Relaxed structures from a DFT study of Ir(CO) adsorbed on Al/Ir-terminated IrAl(110)

They can include metastable forms and reference structures, such as a clean host or a free molecule. Learned potentials proposed many of the starting structures, and made any amorphous part.

A slab (Al32CIr33O), relaxed in rev-vdW-DF2 with the first 32 atoms held:
67
Lattice="10.4141 0 0 -3.4714 9.8185 0 0 0 25" pbc="T T F"
Ir 0.868 1.227 6
Al 3.471 1.227 6
Ir 6.075 1.227 6
Al 8.678 1.227 6
Al 0 3.682 6
Ir 2.603 3.682 6
Al 5.207 3.682 6
Ir 7.81 3.682 6
Ir -0.868 6.136 6
Al 1.736 6.136 6
Ir 4.339 6.136 6
Al 6.943 6.136 6
Al -1.736 8.591 6
Ir 0.868 8.591 6
Al 3.471 8.591 6
Ir 6.075 8.591 6
Al 0 0 8.126
Ir 2.603 0 8.126
Al 5.207 0 8.126
Ir 7.81 0 8.126
Ir -0.868 2.455 8.126
Al 1.736 2.455 8.126
Ir 4.339 2.455 8.126
Al 6.943 2.455 8.126
Al -1.736 4.909 8.126
Ir 0.868 4.909 8.126
Al 3.471 4.909 8.126
Ir 6.075 4.909 8.126
Ir -2.603 7.364 8.126
Al 0 7.364 8.126
Ir 2.603 7.364 8.126
Al 5.207 7.364 8.126
Ir 0.849 1.241 10.196
Ir 6.066 1.226 10.196
Ir 2.598 3.684 10.195
Ir 7.8 3.689 10.209
Ir -0.87 6.145 10.196
Ir 4.358 6.123 10.209
Ir 0.867 8.592 10.195
Ir 6.071 8.596 10.195
Al 3.45 1.219 10.251
Al 8.677 1.238 10.307
Al -0.011 3.679 10.307
Al 5.203 3.685 10.3
Al 1.744 6.14 10.259
Al 6.939 6.139 10.3
Al -1.735 8.614 10.251
Al 3.471 8.583 10.259
Ir 2.583 0.015 12.274
Ir 4.251 2.413 12.259
Ir 9.505 2.483 12.341
Ir 6.052 4.925 12.32
Ir 0.907 4.952 12.274
Ir 2.607 7.362 12.267
Ir -2.594 7.461 12.259
Ir 4.312 9.768 12.274
Al 10.388 0.066 12.532
Al 6.796 2.301 12.478
Al 1.665 2.457 12.532
Al 3.485 4.908 12.501
Al -1.639 5.099 12.477
Al 0.026 7.416 12.539
Al 5.212 7.351 12.501
Al 1.695 9.777 12.539
Ir 7.823 3.674 14.125
C 6.665 4.491 15.333
O 5.925 5.013 16.059

A slab (Al32CIr33O), relaxed in rev-vdW-DF2 with the first 32 atoms held:
67
Lattice="10.4141 0 0 -3.4714 9.8185 0 0 0 25" pbc="T T F"
Ir 0.868 1.227 6
Al 3.471 1.227 6
Ir 6.075 1.227 6
Al 8.678 1.227 6
Al 0 3.682 6
Ir 2.603 3.682 6
Al 5.207 3.682 6
Ir 7.81 3.682 6
Ir -0.868 6.136 6
Al 1.736 6.136 6
Ir 4.339 6.136 6
Al 6.943 6.136 6
Al -1.736 8.591 6
Ir 0.868 8.591 6
Al 3.471 8.591 6
Ir 6.075 8.591 6
Al 0 0 8.126
Ir 2.603 0 8.126
Al 5.207 0 8.126
Ir 7.81 0 8.126
Ir -0.868 2.455 8.126
Al 1.736 2.455 8.126
Ir 4.339 2.455 8.126
Al 6.943 2.455 8.126
Al -1.736 4.909 8.126
Ir 0.868 4.909 8.126
Al 3.471 4.909 8.126
Ir 6.075 4.909 8.126
Ir -2.603 7.364 8.126
Al 0 7.364 8.126
Ir 2.603 7.364 8.126
Al 5.207 7.364 8.126
Ir 0.874 1.225 10.195
Ir 6.086 1.22 10.209
Ir 2.623 3.668 10.197
Ir 7.82 3.683 10.196
Ir -0.867 6.136 10.195
Ir 4.343 6.132 10.195
Ir 0.87 8.582 10.196
Ir 6.056 8.605 10.209
Al 3.482 1.229 10.306
Al 8.682 1.224 10.301
Al 0.021 3.69 10.251
Al 5.209 3.671 10.306
Al 1.735 6.114 10.251
Al 6.944 6.145 10.259
Al -1.744 8.587 10.259
Al 3.476 8.588 10.301
Ir 4.381 2.425 12.34
Ir -0.78 2.496 12.259
Ir 0.889 4.894 12.274
Ir 6.102 4.96 12.274
Ir 2.594 7.267 12.259
Ir 7.808 7.366 12.267
Ir -0.906 9.776 12.274
Ir 4.361 9.803 12.321
Al 10.4 0.001 12.5
Al 1.807 2.452 12.532
Al 7.09 2.608 12.479
Al 3.498 4.843 12.532
Al -1.695 4.951 12.538
Al -0.026 7.311 12.538
Al 5.202 7.377 12.5
Al 1.64 9.629 12.479
Ir 6.06 1.238 14.129
C 7.209 0.426 15.349
O 4.471 9.727 16.085

A slab (Al32CIr33O), relaxed in rev-vdW-DF2 with the first 32 atoms held:
67
Lattice="10.4141 0 0 -3.4714 9.8185 0 0 0 25" pbc="T T F"
Ir 0.868 1.227 6
Al 3.471 1.227 6
Ir 6.075 1.227 6
Al 8.678 1.227 6
Al 0 3.682 6
Ir 2.603 3.682 6
Al 5.207 3.682 6
Ir 7.81 3.682 6
Ir -0.868 6.136 6
Al 1.736 6.136 6
Ir 4.339 6.136 6
Al 6.943 6.136 6
Al -1.736 8.591 6
Ir 0.868 8.591 6
Al 3.471 8.591 6
Ir 6.075 8.591 6
Al 0 0 8.126
Ir 2.603 0 8.126
Al 5.207 0 8.126
Ir 7.81 0 8.126
Ir -0.868 2.455 8.126
Al 1.736 2.455 8.126
Ir 4.339 2.455 8.126
Al 6.943 2.455 8.126
Al -1.736 4.909 8.126
Ir 0.868 4.909 8.126
Al 3.471 4.909 8.126
Ir 6.075 4.909 8.126
Ir -2.603 7.364 8.126
Al 0 7.364 8.126
Ir 2.603 7.364 8.126
Al 5.207 7.364 8.126
Ir 0.857 1.224 10.193
Al 3.449 1.198 10.243
Ir 6.049 1.252 10.234
Ir 2.615 3.658 10.205
Ir 7.779 3.698 10.234
Ir -0.86 6.136 10.195
Ir 4.364 6.134 10.206
Al 6.963 6.167 10.242
Ir 0.87 8.583 10.195
Ir 6.074 8.603 10.193
Al 8.665 1.237 10.278
Al -0.002 3.685 10.259
Al 5.202 3.686 10.321
Al 1.75 6.126 10.273
Al -1.737 8.591 10.261
Al 3.468 8.592 10.259
Ir 4.22 2.416 12.323
Ir -0.845 2.474 12.267
Ir 0.869 4.902 12.271
Ir 6.074 5.037 12.324
Ir -2.59 7.381 12.266
Ir 2.61 7.367 12.271
Ir -0.881 9.798 12.265
Ir 4.328 9.792 12.267
Al 10.403 0.006 12.524
Al 1.695 2.441 12.538
Al -1.708 4.932 12.509
Al 3.435 4.938 12.535
Al 0.006 7.358 12.528
Al 5.206 7.408 12.542
Al 1.723 9.786 12.505
Al 7.054 2.379 12.608
Ir 5.554 3.428 14.208
C 6.19 2.912 15.865
O 6.641 2.551 16.873

A slab (Al32CIr33O), relaxed in rev-vdW-DF2 with the first 32 atoms held:
67
Lattice="10.4141 0 0 -3.4714 9.8185 0 0 0 25" pbc="T T F"
Ir 0.868 1.227 6
Al 3.471 1.227 6
Ir 6.075 1.227 6
Al 8.678 1.227 6
Al 0 3.682 6
Ir 2.603 3.682 6
Al 5.207 3.682 6
Ir 7.81 3.682 6
Ir -0.868 6.136 6
Al 1.736 6.136 6
Ir 4.339 6.136 6
Al 6.943 6.136 6
Al -1.736 8.591 6
Ir 0.868 8.591 6
Al 3.471 8.591 6
Ir 6.075 8.591 6
Al 0 0 8.126
Ir 2.603 0 8.126
Al 5.207 0 8.126
Ir 7.81 0 8.126
Ir -0.868 2.455 8.126
Al 1.736 2.455 8.126
Ir 4.339 2.455 8.126
Al 6.943 2.455 8.126
Al -1.736 4.909 8.126
Ir 0.868 4.909 8.126
Al 3.471 4.909 8.126
Ir 6.075 4.909 8.126
Ir -2.603 7.364 8.126
Al 0 7.364 8.126
Ir 2.603 7.364 8.126
Al 5.207 7.364 8.126
Ir 0.879 1.231 10.192
Ir 6.101 1.202 10.235
Al 8.701 1.256 10.243
Ir 2.604 3.67 10.192
Ir 7.808 3.689 10.195
Ir -0.876 6.136 10.195
Al 1.716 6.106 10.243
Ir 4.314 6.138 10.205
Ir 0.901 8.575 10.235
Ir 6.065 8.614 10.205
Al 3.484 1.218 10.278
Al 0.001 3.681 10.261
Al 5.211 3.681 10.259
Al 6.929 6.146 10.274
Al -1.733 8.588 10.259
Al 3.478 8.587 10.321
Ir 7.935 0.037 12.324
Ir -0.854 2.474 12.266
Ir 4.35 2.482 12.268
Ir 0.854 4.89 12.266
Ir 6.069 4.905 12.271
Ir 2.61 7.235 12.324
Ir -2.602 7.371 12.272
Ir -0.889 9.798 12.267
Al 0.044 0.013 12.541
Al 1.747 2.447 12.525
Al 6.956 2.486 12.507
Al 3.473 4.864 12.541
Al 8.672 4.913 12.528
Al -0.025 7.34 12.507
Al 5.247 7.335 12.536
Al 5.097 0.077 12.604
Ir 3.118 8.841 14.206
C 2.442 9.318 15.857
O 1.963 9.656 16.86

A slab (Al32CIr33O), relaxed in rev-vdW-DF2 with the first 32 atoms held:
67
Lattice="10.4141 0 0 -3.4714 9.8185 0 0 0 25" pbc="T T F"
Ir 0.868 1.227 6
Al 3.471 1.227 6
Ir 6.075 1.227 6
Al 8.678 1.227 6
Al 0 3.682 6
Ir 2.603 3.682 6
Al 5.207 3.682 6
Ir 7.81 3.682 6
Ir -0.868 6.136 6
Al 1.736 6.136 6
Ir 4.339 6.136 6
Al 6.943 6.136 6
Al -1.736 8.591 6
Ir 0.868 8.591 6
Al 3.471 8.591 6
Ir 6.075 8.591 6
Al 0 0 8.126
Ir 2.603 0 8.126
Al 5.207 0 8.126
Ir 7.81 0 8.126
Ir -0.868 2.455 8.126
Al 1.736 2.455 8.126
Ir 4.339 2.455 8.126
Al 6.943 2.455 8.126
Al -1.736 4.909 8.126
Ir 0.868 4.909 8.126
Al 3.471 4.909 8.126
Ir 6.075 4.909 8.126
Ir -2.603 7.364 8.126
Al 0 7.364 8.126
Ir 2.603 7.364 8.126
Al 5.207 7.364 8.126
Ir 0.92 1.19 10.237
Ir 6.079 1.236 10.199
Ir 2.601 3.684 10.196
Ir 7.808 3.683 10.195
Ir -0.875 6.129 10.199
Ir 4.31 6.157 10.208
Ir 0.833 8.616 10.22
Ir 6.072 8.593 10.196
Al 3.495 1.246 10.291
Al 8.696 1.234 10.256
Al -0.001 3.662 10.257
Al 5.209 3.707 10.252
Al 1.721 6.14 10.287
Al 6.92 6.126 10.251
Al -1.746 8.562 10.29
Al 3.463 8.604 10.287
Ir 7.86 0.041 12.266
Ir -0.863 2.45 12.266
Ir 4.362 2.547 12.262
Ir 0.845 4.85 12.266
Ir 6.055 4.923 12.273
Ir 7.73 7.311 12.262
Ir 2.572 7.386 12.294
Ir 2.581 0.016 12.411
Al 5.333 0.173 12.486
Al 1.74 2.456 12.502
Al 3.448 4.969 12.533
Al -0.122 7.188 12.485
Al 5.143 7.365 12.533
Al -3.47 9.813 12.503
Al 6.974 2.505 12.553
Al 8.641 4.862 12.553
Ir 0.921 8.553 14.147
C -0.702 9.711 14.392
O 2.393 0.166 15.484
